Relaxed structures from a DFT study of interstitial Ni at the Si core of the basal 90° Shockley partial in SiC (P63mc)

They can include metastable forms and reference structures, such as a clean host or a free molecule. Learned potentials proposed many of the starting structures, and made any amorphous part.

The defect in the dipole's cell (C448NiSi448, charge +1, net moment 1 μB), relaxed in r2SCAN:
897
Lattice="19.5527 -20.1928 -1.5565 17.7566 20.1928 1.5522 0 0 12.3107" pbc="T T T"
Si 8.975 -2.386 -0.185
C 8.89 -5.503 -0.063
C 17.583 -17.964 -0.016
Si 19.377 -17.341 -0.011
C 19.457 -15.449 -0.012
Si 15.942 -14.791 -0.013
Si 21.246 -14.823 -0.012
C 15.97 -12.904 -0.012
C 21.284 -12.921 -0.014
Si 14.206 -12.272 -0.013
Si 19.513 -12.287 -0.013
Si 24.853 -12.312 -0.02
C 14.204 -10.401 -0.013
C 19.52 -10.396 -0.012
C 24.865 -10.399 -0.014
Si 12.429 -9.788 -0.015
Si 17.742 -9.764 -0.012
Si 23.083 -9.757 -0.013
Si 28.434 -9.765 -0.016
C 12.411 -7.916 -0.019
C 17.719 -7.873 -0.011
C 23.075 -7.845 -0.01
C 28.444 -7.834 -0.01
Si 8.883 -7.351 -0.036
Si 14.17 -7.281 -0.013
Si 19.488 -7.241 -0.01
Si 24.857 -7.202 -0.009
Si 30.237 -7.211 -0.016
C 14.129 -5.405 -0.009
C 19.434 -5.351 -0.008
C 24.828 -5.287 -0.004
C 30.263 -5.29 -0.018
Si 10.645 -4.886 -0.02
Si 5.411 -4.812 -0.021
Si 15.872 -4.748 -0.007
Si 21.197 -4.708 -0.01
Si 32.086 -4.694 -0.011
Si 26.617 -4.626 0.027
C 10.653 -3.056 -0.009
C 5.494 -2.926 -0.019
C 15.772 -2.857 0.001
C 21.08 -2.812 -0.012
C 32.169 -2.785 -0.016
Si 13.987 -2.254 0.003
Si 3.795 -2.238 0.01
Si 19.259 -2.198 -0.006
Si 24.636 -2.117 0.011
Si 30.383 -2.112 -0.029
C 13.783 -0.366 0.027
C 19.052 -0.313 -0.003
C 36.018 -0.304 -0.008
C 26.565 -2.688 0.085
C 4.058 -0.346 0.07
Si 5.935 0.243 0.122
Si 11.99 0.229 0.07
Si 27.162 0.54 0.36
Si 9.406 0.204 1.201
C 8.073 -3.027 1.362
Si 25.069 0.538 1.407
C 8.968 2.095 1.412
C 20.234 -17.98 1.532
C 22.121 -15.466 1.528
C 16.808 -15.43 1.525
Si 23.922 -14.852 1.521
Si 18.589 -14.806 1.525
C 13.325 -12.881 1.526
C 18.624 -12.911 1.526
C 23.954 -12.939 1.521
Si 16.858 -12.278 1.525
Si 22.179 -12.296 1.525
C 11.549 -10.409 1.525
C 16.86 -10.397 1.526
C 22.19 -10.395 1.526
C 27.54 -10.41 1.523
Si 9.772 -9.805 1.523
Si 15.084 -9.774 1.526
Si 20.408 -9.763 1.527
Si 25.76 -9.758 1.524
C 9.765 -7.942 1.511
C 15.062 -7.893 1.525
C 20.39 -7.863 1.529
C 25.762 -7.834 1.529
Si 11.529 -7.323 1.525
Si 16.823 -7.256 1.528
Si 22.165 -7.228 1.529
Si 27.55 -7.196 1.533
C 6.258 -5.456 1.515
C 11.509 -5.463 1.528
C 16.771 -5.371 1.531
C 22.115 -5.332 1.531
C 27.559 -5.274 1.543
Si 8.031 -4.876 1.457
Si 13.241 -4.786 1.529
Si 18.524 -4.726 1.531
Si 23.886 -4.68 1.531
Si 29.388 -4.663 1.535
C 2.893 -2.871 1.541
C 13.167 -2.896 1.541
C 18.409 -2.833 1.534
C 23.765 -2.783 1.53
C 29.46 -2.76 1.537
Si 6.375 -2.358 1.526
Si 11.396 -2.31 1.525
Si 16.606 -2.216 1.541
Si 21.927 -2.176 1.53
Si 33.131 -2.178 1.523
C 21.687 -0.293 1.53
C 33.372 -0.283 1.493
Si 19.886 0.329 1.54
Si 35.176 0.337 1.521
Si 29.933 0.405 1.503
C 14.38 2.178 1.55
C 19.721 2.221 1.542
C 30.085 2.293 1.55
Si 5.185 2.797 1.543
Si 10.752 2.757 1.515
Si 16.151 2.822 1.546
Si 21.462 2.868 1.539
Si 31.864 2.901 1.536
C 5.25 4.697 1.535
C 10.688 4.659 1.531
C 16.066 4.712 1.542
C 21.393 4.751 1.545
C 31.921 4.782 1.541
Si 7.058 5.307 1.508
Si 12.469 5.314 1.539
Si 17.835 5.356 1.543
Si 23.142 5.409 1.55
Si 28.424 5.465 1.544
C 7.078 7.229 1.526
C 12.444 7.226 1.541
C 17.798 7.251 1.543
C 23.117 7.285 1.546
C 28.425 7.325 1.541
Si 10.655 7.851 1.538
Si 16.012 7.869 1.543
Si 21.339 7.889 1.544
Si 26.649 7.92 1.547
C 10.659 9.771 1.542
C 16.007 9.764 1.544
C 21.329 9.766 1.542
C 26.643 9.778 1.538
Si 14.23 10.399 1.544
Si 19.558 10.396 1.543
Si 24.867 10.386 1.54
C 14.253 12.307 1.548
C 19.573 12.287 1.545
C 24.866 12.252 1.535
Si 16.043 12.927 1.547
Si 21.349 12.899 1.542
C 16.1 14.822 1.55
C 21.392 14.781 1.543
Si 17.897 15.448 1.549
Si 27.664 -2.107 1.591
C 11.155 -0.421 1.592
C 1.349 -0.317 1.55
C 16.39 -0.331 1.558
Si 3.157 0.303 1.567
Si 14.568 0.285 1.583
C 3.356 2.194 1.55
C 24.908 2.389 1.553
Si 26.656 2.998 1.593
C 26.664 4.848 1.574
C 18.011 17.345 1.555
Si 16.266 17.992 1.551
C 28.167 -0.246 1.711
C 6.747 -0.522 1.758
C 8.278 -0.527 2.471
Si 8.809 -2.357 2.905
Si 8.883 -7.338 3.045
C 8.879 -5.479 3.019
Si 10.618 -4.83 3.049
C 26.547 -2.713 3.041
Si 24.655 -2.121 3.036
C 24.402 -0.234 3.006
C 30.83 -0.239 2.993
Si 22.539 0.363 3.049
Si 32.594 0.369 3.037
Si 7.943 2.719 2.971
C 7.955 4.642 3.026
C 17.577 -17.964 3.064
Si 19.373 -17.34 3.068
C 19.454 -15.448 3.066
Si 15.956 -14.775 3.065
Si 21.244 -14.822 3.065
C 15.978 -12.894 3.066
C 21.282 -12.921 3.064
Si 14.209 -12.273 3.067
Si 19.512 -12.287 3.065
Si 24.855 -12.314 3.058
C 14.206 -10.403 3.066
C 19.519 -10.396 3.066
C 24.866 -10.4 3.063
Si 12.432 -9.792 3.063
Si 17.741 -9.766 3.066
Si 23.083 -9.76 3.065
Si 28.433 -9.764 3.064
C 12.418 -7.926 3.059
C 17.718 -7.874 3.067
C 23.074 -7.848 3.068
C 28.443 -7.832 3.074
Si 14.172 -7.282 3.062
Si 19.487 -7.243 3.068
Si 24.855 -7.208 3.068
Si 30.237 -7.211 3.077
C 14.132 -5.406 3.064
C 19.432 -5.353 3.07
C 24.826 -5.296 3.068
C 30.265 -5.289 3.088
Si 5.412 -4.818 3.064
Si 15.872 -4.746 3.07
Si 21.195 -4.71 3.069
Si 32.094 -4.701 3.075
Si 26.615 -4.646 3.065
C 5.499 -2.94 3.072
C 10.576 -2.936 3.056
C 15.769 -2.853 3.077
C 21.075 -2.816 3.07
C 32.197 -2.8 3.074
Si 3.789 -2.248 3.08
Si 13.978 -2.247 3.085
Si 19.257 -2.199 3.074
Si 30.431 -2.123 3.069
C 13.698 -0.366 3.14
C 3.975 -0.35 3.109
C 19.043 -0.315 3.073
C 36.006 -0.302 3.073
Si 5.769 0.24 3.146
Si 0.512 0.322 3.092
Si 17.242 0.312 3.086
C 6.07 2.131 3.067
C 11.662 2.12 3.086
C 17.068 2.204 3.082
C 22.349 2.249 3.081
C 32.716 2.261 3.072
Si 2.492 2.831 3.092
Si 13.452 2.782 3.089
Si 18.82 2.845 3.079
Si 24.06 2.939 3.098
Si 34.496 2.876 3.073
Si 29.277 3.011 3.074
C 13.376 4.681 3.08
C 18.739 4.731 3.081
C 24.027 4.806 3.099
C 29.297 4.854 3.08
Si 9.759 5.278 3.065
Si 15.156 5.335 3.082
Si 20.497 5.376 3.082
Si 31.071 5.443 3.078
Si 25.778 5.451 3.105
C 9.758 7.207 3.075
C 15.122 7.238 3.082
C 20.462 7.263 3.082
C 25.769 7.314 3.09
Si 7.978 7.861 3.069
Si 13.333 7.858 3.082
Si 18.682 7.879 3.082
Si 23.991 7.907 3.085
Si 29.309 7.923 3.081
C 13.332 9.766 3.083
C 18.672 9.765 3.082
C 23.983 9.772 3.079
Si 11.554 10.416 3.082
Si 16.899 10.398 3.083
Si 22.211 10.392 3.081
C 11.57 12.342 3.086
C 16.921 12.296 3.085
C 22.218 12.271 3.08
Si 13.369 12.947 3.085
Si 18.702 12.917 3.084
Si 23.991 12.87 3.073
C 18.757 14.807 3.087
C 13.415 14.85 3.086
Si 20.543 15.427 3.084
Si 15.228 15.464 3.087
C 15.337 17.364 3.087
Si 18.918 17.979 3.094
Si 11.819 0.22 3.187
C 27.53 2.373 3.151
Si 27.799 0.556 3.362
Si 8.341 0.214 4.293
Si 30.119 0.616 4.442
C 8.059 -3.007 4.495
C 8.796 2.081 4.502
C 20.233 -17.978 4.606
C 22.12 -15.464 4.603
C 16.805 -15.434 4.604
Si 18.587 -14.808 4.606
Si 23.921 -14.85 4.596
C 13.322 -12.887 4.606
C 18.623 -12.913 4.605
C 23.953 -12.939 4.596
Si 16.858 -12.279 4.606
Si 22.179 -12.296 4.602
C 11.549 -10.409 4.602
C 16.859 -10.397 4.606
C 22.19 -10.396 4.604
C 27.539 -10.411 4.6
Si 9.773 -9.806 4.598
Si 15.084 -9.773 4.604
Si 20.408 -9.762 4.605
Si 25.76 -9.758 4.603
C 9.766 -7.944 4.583
C 15.061 -7.89 4.603
C 20.391 -7.861 4.606
C 25.759 -7.833 4.608
Si 11.528 -7.321 4.589
Si 16.822 -7.256 4.606
Si 22.167 -7.226 4.607
Si 27.544 -7.187 4.613
C 6.259 -5.462 4.597
C 11.507 -5.458 4.582
C 16.77 -5.371 4.609
C 22.122 -5.327 4.608
C 27.532 -5.245 4.626
Si 8.022 -4.867 4.556
Si 13.247 -4.797 4.603
Si 18.523 -4.727 4.609
Si 23.897 -4.676 4.606
Si 29.342 -4.618 4.618
C 2.895 -2.865 4.621
C 13.181 -2.918 4.613
C 18.408 -2.834 4.613
C 23.801 -2.768 4.598
C 29.398 -2.651 4.612
Si 11.415 -2.364 4.626
Si 6.379 -2.299 4.608
Si 16.608 -2.217 4.617
Si 21.938 -2.174 4.602
Si 33.145 -2.182 4.606
Si 27.246 -2.128 4.645
C 1.363 -0.317 4.64
C 16.403 -0.331 4.624
C 21.689 -0.292 4.582
C 33.364 -0.284 4.601
Si 14.593 0.287 4.64
Si 19.884 0.329 4.603
Si 35.172 0.338 4.615
Si 25.084 0.414 4.606
C 3.37 2.189 4.634
C 14.396 2.18 4.623
C 19.716 2.221 4.617
C 24.946 2.298 4.632
C 30.144 2.421 4.613
Si 10.683 2.684 4.598
Si 5.205 2.782 4.627
Si 16.159 2.825 4.621
Si 21.455 2.869 4.617
Si 31.911 2.958 4.612
C 10.655 4.619 4.61
C 5.257 4.687 4.615
C 16.071 4.714 4.62
C 21.391 4.752 4.621
C 26.66 4.836 4.646
C 31.943 4.818 4.617
Si 7.065 5.293 4.587
Si 12.452 5.295 4.616
Si 17.838 5.357 4.62
Si 23.136 5.421 4.627
Si 28.423 5.453 4.63
C 7.08 7.221 4.604
C 12.436 7.215 4.618
C 17.799 7.251 4.621
C 23.113 7.293 4.624
C 28.425 7.317 4.622
Si 10.653 7.852 4.615
Si 16.013 7.869 4.62
Si 21.337 7.893 4.622
Si 26.65 7.919 4.625
C 10.658 9.772 4.619
C 16.008 9.764 4.621
C 21.327 9.768 4.62
C 26.643 9.776 4.615
Si 14.231 10.401 4.621
Si 19.557 10.397 4.621
Si 24.868 10.387 4.617
C 14.254 12.309 4.623
C 19.572 12.286 4.622
C 24.867 12.256 4.612
Si 16.044 12.928 4.623
Si 21.348 12.898 4.62
C 16.1 14.824 4.625
C 21.391 14.779 4.621
Si 17.897 15.45 4.626
C 18.01 17.349 4.632
Si 16.263 17.993 4.628
C 6.595 -0.403 4.687
C 26.838 -0.241 4.738
Si 3.184 0.298 4.666
Si 26.658 2.982 4.679
C 11.025 -0.534 4.836
Ni 28.691 -0.624 5.366
C 9.483 -0.555 5.512
Si 8.975 -2.386 5.97
C 17.581 -17.965 6.14
Si 19.375 -17.341 6.145
C 19.456 -15.449 6.144
Si 15.942 -14.792 6.144
Si 21.246 -14.824 6.143
C 15.97 -12.904 6.143
C 21.284 -12.922 6.142
Si 14.207 -12.272 6.143
Si 19.513 -12.288 6.143
Si 24.853 -12.312 6.135
C 14.204 -10.401 6.142
C 19.52 -10.396 6.143
C 24.865 -10.4 6.141
Si 12.429 -9.788 6.141
Si 17.742 -9.765 6.144
Si 23.082 -9.759 6.143
Si 28.433 -9.766 6.14
C 12.411 -7.916 6.136
C 17.719 -7.873 6.145
C 23.073 -7.848 6.146
C 28.443 -7.834 6.147
Si 8.883 -7.352 6.12
Si 14.17 -7.281 6.143
Si 19.488 -7.242 6.146
Si 24.853 -7.207 6.147
Si 30.238 -7.215 6.141
C 8.89 -5.503 6.092
C 14.129 -5.405 6.146
C 19.434 -5.351 6.147
C 30.266 -5.296 6.14
Si 10.645 -4.886 6.136
Si 5.411 -4.812 6.134
Si 15.872 -4.748 6.149
Si 21.197 -4.708 6.147
Si 32.097 -4.709 6.147
C 10.653 -3.056 6.146
C 5.493 -2.926 6.136
C 21.081 -2.812 6.145
C 32.204 -2.805 6.147
Si 19.259 -2.198 6.15
C 24.231 -0.258 6.109
C 36.015 -0.304 6.149
C 30.659 -0.241 6.101
Si 22.479 0.354 6.132
Si 32.527 0.375 6.124
C 11.688 2.121 6.141
Si 7.954 2.722 6.09
C 7.958 4.645 6.125
Si 9.76 5.281 6.144
Si 7.978 7.86 6.146
C 24.821 -5.295 6.153
Si 26.606 -4.639 6.19
C 15.772 -2.857 6.156
Si 13.987 -2.254 6.158
Si 3.794 -2.238 6.166
Si 30.435 -2.172 6.156
Si 24.614 -2.121 6.174
C 13.783 -0.366 6.182
C 4.058 -0.346 6.226
C 19.052 -0.313 6.153
Si 11.99 0.229 6.226
Si 0.506 0.323 6.167
Si 17.236 0.311 6.166
C 6.1 2.14 6.183
C 17.065 2.204 6.163
C 22.341 2.248 6.153
C 32.698 2.258 6.151
C 27.501 2.382 6.234
Si 2.489 2.834 6.166
Si 13.464 2.794 6.153
Si 18.82 2.842 6.159
Si 24.054 2.944 6.158
Si 34.49 2.871 6.157
Si 29.261 2.957 6.183
C 13.381 4.688 6.156
C 18.739 4.729 6.16
C 24.025 4.808 6.16
C 29.293 4.822 6.168
Si 15.159 5.338 6.157
Si 20.497 5.375 6.161
Si 25.778 5.449 6.18
Si 31.064 5.431 6.16
C 9.759 7.21 6.152
C 15.124 7.239 6.158
C 20.462 7.263 6.161
C 25.768 7.312 6.166
Si 13.334 7.857 6.156
Si 18.682 7.878 6.16
Si 23.991 7.907 6.163
Si 29.31 7.924 6.159
C 13.335 9.764 6.158
C 18.672 9.765 6.16
C 23.983 9.771 6.157
Si 11.557 10.41 6.159
Si 16.899 10.398 6.161
Si 22.21 10.392 6.159
C 11.576 12.329 6.164
C 16.92 12.297 6.162
C 22.218 12.27 6.158
Si 13.373 12.942 6.163
Si 18.702 12.918 6.162
Si 23.992 12.867 6.153
C 13.423 14.843 6.166
C 18.756 14.809 6.164
Si 20.543 15.43 6.163
Si 15.233 15.462 6.166
C 15.346 17.362 6.168
Si 18.919 17.979 6.174
C 26.523 -2.705 6.255
Si 5.935 0.243 6.277
Si 27.158 0.589 6.567
Si 9.406 0.204 7.356
C 8.073 -3.027 7.517
Si 8.031 -4.876 7.612
Si 25.061 0.539 7.57
C 8.968 2.095 7.568
C 20.234 -17.98 7.687
C 22.121 -15.466 7.684
C 16.807 -15.432 7.681
Si 23.922 -14.852 7.676
Si 18.587 -14.807 7.682
C 13.325 -12.882 7.682
C 18.623 -12.912 7.681
C 23.954 -12.94 7.676
Si 16.857 -12.28 7.681
Si 22.179 -12.296 7.68
C 11.549 -10.409 7.681
C 16.859 -10.398 7.681
C 22.19 -10.396 7.682
C 27.54 -10.41 7.678
Si 9.772 -9.805 7.678
Si 15.084 -9.775 7.681
Si 20.408 -9.763 7.683
Si 25.76 -9.758 7.68
C 9.765 -7.942 7.666
C 15.062 -7.893 7.68
C 20.389 -7.863 7.684
C 25.761 -7.834 7.685
Si 11.529 -7.323 7.68
Si 16.823 -7.256 7.684
Si 22.164 -7.229 7.685
Si 27.548 -7.196 7.691
C 6.258 -5.456 7.671
C 11.509 -5.463 7.684
C 16.771 -5.371 7.687
C 22.114 -5.333 7.687
C 27.556 -5.272 7.703
Si 13.241 -4.786 7.684
Si 18.524 -4.726 7.687
Si 23.885 -4.681 7.69
Si 29.388 -4.672 7.695
C 2.893 -2.871 7.696
C 13.167 -2.896 7.696
C 18.409 -2.833 7.69
C 23.762 -2.784 7.696
C 29.465 -2.774 7.698
Si 6.375 -2.358 7.681
Si 11.396 -2.31 7.681
Si 16.606 -2.216 7.697
Si 21.926 -2.176 7.691
Si 33.137 -2.182 7.691
C 11.155 -0.421 7.747
C 1.348 -0.317 7.705
C 16.39 -0.331 7.714
C 21.688 -0.293 7.687
C 33.364 -0.284 7.656
Si 3.157 0.303 7.722
Si 14.568 0.285 7.738
Si 19.886 0.329 7.696
Si 35.172 0.337 7.679
Si 29.942 0.401 7.708
C 3.355 2.194 7.705
C 14.381 2.178 7.705
C 19.721 2.221 7.698
C 30.083 2.288 7.711
C 24.904 2.391 7.709
Si 5.185 2.796 7.699
Si 10.752 2.757 7.67
Si 16.151 2.822 7.701
Si 21.462 2.868 7.697
Si 31.862 2.898 7.699
C 5.25 4.697 7.69
C 10.688 4.659 7.686
C 16.067 4.712 7.698
C 21.394 4.751 7.701
C 31.921 4.78 7.697
C 26.661 4.858 7.732
Si 7.058 5.307 7.663
Si 12.469 5.315 7.695
Si 17.836 5.356 7.698
Si 23.142 5.409 7.708
Si 28.424 5.465 7.704
C 7.078 7.229 7.682
C 12.444 7.226 7.696
C 17.798 7.251 7.699
C 23.117 7.285 7.703
C 28.425 7.325 7.697
Si 10.655 7.851 7.693
Si 16.012 7.869 7.698
Si 21.339 7.89 7.7
Si 26.649 7.92 7.703
C 10.658 9.771 7.697
C 16.008 9.764 7.699
C 21.329 9.766 7.698
C 26.643 9.778 7.693
Si 14.231 10.399 7.699
Si 19.558 10.396 7.699
Si 24.867 10.386 7.695
C 14.254 12.306 7.703
C 19.573 12.287 7.7
C 24.866 12.252 7.69
Si 16.043 12.927 7.702
Si 21.348 12.899 7.697
C 16.1 14.822 7.705
C 21.391 14.781 7.698
Si 17.897 15.448 7.705
C 18.011 17.345 7.71
Si 16.266 17.992 7.708
Si 27.661 -2.106 7.762
Si 26.65 3.011 7.767
C 6.747 -0.522 7.913
C 28.162 -0.245 7.907
C 8.278 -0.527 8.626
Si 8.809 -2.357 9.06
Si 7.943 2.719 9.126
C 17.578 -17.964 9.219
Si 19.371 -17.34 9.223
C 19.453 -15.448 9.221
Si 15.952 -14.78 9.221
Si 21.243 -14.822 9.221
C 15.977 -12.897 9.221
C 21.282 -12.921 9.219
Si 14.209 -12.274 9.222
Si 19.512 -12.287 9.221
Si 24.855 -12.314 9.213
C 14.206 -10.404 9.221
C 19.519 -10.396 9.222
C 24.867 -10.4 9.219
Si 12.432 -9.792 9.219
Si 17.741 -9.766 9.221
Si 23.084 -9.758 9.221
Si 28.433 -9.765 9.22
C 12.418 -7.926 9.214
C 17.718 -7.874 9.223
C 23.075 -7.846 9.223
C 28.443 -7.834 9.229
Si 8.883 -7.338 9.2
Si 14.172 -7.282 9.218
Si 19.487 -7.243 9.224
Si 24.857 -7.204 9.223
Si 30.237 -7.214 9.234
C 8.879 -5.479 9.175
C 14.132 -5.406 9.219
C 19.432 -5.353 9.226
C 24.83 -5.291 9.224
C 30.266 -5.296 9.244
Si 5.412 -4.817 9.22
Si 10.618 -4.83 9.204
Si 15.872 -4.746 9.226
Si 21.194 -4.71 9.226
Si 32.093 -4.704 9.232
Si 26.619 -4.628 9.232
C 5.499 -2.94 9.228
C 10.576 -2.936 9.211
C 15.768 -2.853 9.233
C 21.074 -2.817 9.228
C 32.189 -2.805 9.235
C 26.571 -2.692 9.231
Si 3.789 -2.248 9.235
Si 13.978 -2.247 9.24
Si 19.257 -2.199 9.23
Si 24.676 -2.123 9.2
Si 30.42 -2.119 9.235
C 19.043 -0.315 9.229
C 30.829 -0.251 9.184
C 36.006 -0.303 9.229
C 24.404 -0.239 9.159
Si 0.511 0.321 9.248
Si 17.242 0.311 9.241
Si 22.544 0.361 9.207
Si 32.573 0.361 9.211
C 6.07 2.131 9.222
C 11.662 2.12 9.241
C 17.068 2.204 9.237
C 22.35 2.247 9.238
C 32.712 2.255 9.229
Si 2.491 2.831 9.247
Si 13.452 2.782 9.245
Si 18.82 2.844 9.235
Si 34.49 2.873 9.231
Si 29.275 3.003 9.248
C 7.955 4.642 9.181
C 13.376 4.681 9.236
C 18.739 4.731 9.236
C 29.299 4.852 9.236
Si 9.759 5.278 9.22
Si 15.156 5.334 9.238
Si 20.497 5.376 9.238
Si 31.071 5.439 9.236
C 9.758 7.207 9.23
C 15.122 7.238 9.237
C 20.462 7.263 9.238
C 25.768 7.316 9.247
Si 7.978 7.861 9.225
Si 13.333 7.858 9.237
Si 18.682 7.878 9.237
Si 23.991 7.908 9.241
Si 29.31 7.923 9.237
C 13.333 9.765 9.239
C 18.672 9.765 9.237
C 23.983 9.772 9.235
Si 11.555 10.414 9.238
Si 16.899 10.398 9.238
Si 22.21 10.392 9.236
C 11.571 12.339 9.243
C 16.92 12.296 9.24
C 22.217 12.271 9.235
Si 13.371 12.943 9.242
Si 18.702 12.917 9.24
Si 23.991 12.87 9.229
C 13.418 14.844 9.245
C 18.757 14.807 9.242
Si 20.543 15.427 9.24
Si 15.23 15.462 9.245
C 15.341 17.363 9.248
C 13.698 -0.366 9.295
C 3.975 -0.35 9.264
Si 5.769 0.24 9.301
Si 11.819 0.22 9.342
C 27.524 2.377 9.303
Si 24.062 2.934 9.26
C 24.028 4.804 9.257
Si 25.777 5.454 9.265
Si 18.918 17.979 9.25
Si 27.876 0.569 9.618
Si 8.341 0.214 10.448
Si 29.977 0.541 10.633
C 9.766 -7.944 10.739
Si 11.528 -7.321 10.744
C 11.507 -5.458 10.737
Si 8.022 -4.867 10.711
C 8.059 -3.007 10.651
C 21.69 -0.293 10.737
C 8.796 2.081 10.658
Si 7.065 5.293 10.743
C 20.234 -17.978 10.761
C 22.12 -15.464 10.758
C 16.805 -15.434 10.76
Si 18.587 -14.808 10.761
Si 23.921 -14.85 10.751
C 13.322 -12.888 10.761
C 18.623 -12.913 10.76
C 23.954 -12.939 10.752
Si 16.858 -12.279 10.761
Si 22.179 -12.296 10.757
C 11.549 -10.409 10.758
C 16.859 -10.397 10.761
C 22.191 -10.395 10.759
C 27.539 -10.411 10.755
Si 9.773 -9.805 10.753
Si 15.084 -9.773 10.759
Si 20.409 -9.761 10.76
Si 25.76 -9.757 10.758
C 15.061 -7.89 10.759
C 20.392 -7.86 10.762
C 25.761 -7.831 10.763
Si 16.822 -7.256 10.761
Si 22.168 -7.225 10.762
Si 27.544 -7.185 10.768
C 6.259 -5.462 10.752
C 16.77 -5.371 10.764
C 22.123 -5.326 10.764
C 27.535 -5.247 10.78
Si 13.247 -4.797 10.758
Si 18.522 -4.727 10.765
Si 23.9 -4.672 10.762
Si 29.341 -4.612 10.767
C 2.896 -2.866 10.776
C 13.181 -2.918 10.768
C 18.407 -2.834 10.768
C 23.807 -2.767 10.754
C 29.339 -2.632 10.764
Si 11.415 -2.364 10.781
Si 6.379 -2.299 10.764
Si 16.607 -2.217 10.772
Si 21.943 -2.174 10.758
Si 33.137 -2.178 10.765
Si 27.38 -2.069 10.824
C 6.596 -0.403 10.842
C 1.364 -0.317 10.795
C 16.403 -0.331 10.779
C 33.37 -0.284 10.761
Si 3.185 0.298 10.821
Si 14.593 0.287 10.796
Si 19.886 0.328 10.758
Si 35.169 0.338 10.771
Si 25.11 0.389 10.756
C 3.37 2.188 10.789
C 14.396 2.18 10.778
C 19.717 2.22 10.773
C 24.955 2.286 10.788
C 30.142 2.391 10.774
Si 10.683 2.684 10.754
Si 5.205 2.782 10.782
Si 16.158 2.825 10.776
Si 21.456 2.867 10.774
Si 31.895 2.94 10.77
Si 26.663 2.978 10.83
C 10.655 4.619 10.765
C 5.257 4.687 10.77
C 16.071 4.714 10.775
C 21.391 4.752 10.777
C 26.661 4.836 10.804
C 31.941 4.809 10.772
Si 12.452 5.295 10.772
Si 17.838 5.357 10.775
Si 23.136 5.42 10.783
Si 28.424 5.453 10.785
C 7.08 7.221 10.759
C 12.436 7.215 10.773
C 17.799 7.251 10.776
C 23.113 7.292 10.78
C 28.425 7.318 10.777
Si 10.653 7.852 10.77
Si 16.014 7.869 10.776
Si 21.337 7.892 10.777
Si 26.65 7.919 10.782
C 10.658 9.771 10.775
C 16.008 9.764 10.777
C 21.327 9.768 10.775
C 26.643 9.776 10.771
Si 14.231 10.401 10.777
Si 19.557 10.397 10.777
Si 24.868 10.387 10.772
C 14.254 12.308 10.78
C 19.572 12.286 10.778
C 24.867 12.256 10.767
Si 16.044 12.927 10.78
Si 21.348 12.898 10.775
C 16.1 14.823 10.782
C 21.391 14.779 10.777
Si 17.897 15.449 10.782
C 18.011 17.348 10.789
Si 16.264 17.993 10.787
C 11.024 -0.534 10.991
C 26.886 -0.235 10.955
C 9.483 -0.554 11.668
C 30.652 -0.218 12.232
Si 7.954 2.722 12.245
C 24.231 -0.26 12.262
Si 0.507 0.323 12.321
Si 17.236 0.311 12.321
Si 22.483 0.352 12.286
Si 32.508 0.372 12.274
C 6.101 2.14 12.338
C 11.688 2.121 12.297
C 17.065 2.204 12.318
C 22.343 2.247 12.308
C 32.702 2.257 12.307
Si 2.489 2.834 12.321
Si 13.464 2.794 12.308
Si 18.82 2.842 12.314
Si 24.059 2.938 12.31
Si 34.487 2.87 12.311
Si 29.267 2.954 12.324
C 7.958 4.645 12.281
C 13.381 4.688 12.311
C 18.739 4.729 12.315
C 24.025 4.804 12.314
C 29.292 4.823 12.321
Si 9.76 5.281 12.3
Si 15.159 5.338 12.312
Si 20.497 5.374 12.316
Si 25.778 5.447 12.335
Si 31.064 5.429 12.312
C 9.759 7.21 12.308
C 15.124 7.239 12.314
C 20.462 7.262 12.316
C 25.768 7.311 12.322
Si 7.978 7.86 12.302
Si 13.334 7.857 12.312
Si 18.682 7.878 12.316
Si 23.992 7.906 12.318
Si 29.31 7.924 12.313
C 13.335 9.763 12.314
C 18.672 9.765 12.316
C 23.983 9.771 12.312
Si 11.557 10.41 12.315
Si 16.899 10.398 12.316
Si 22.211 10.391 12.314
C 11.577 12.329 12.32
C 16.92 12.296 12.318
C 22.218 12.27 12.313
Si 13.372 12.944 12.321
Si 18.702 12.918 12.317
Si 23.992 12.867 12.308
C 13.421 14.845 12.324
C 18.757 14.808 12.32
Si 20.543 15.43 12.319
Si 15.231 15.463 12.322
C 15.341 17.362 12.325
Si 18.92 17.979 12.33
C 27.513 2.355 12.381
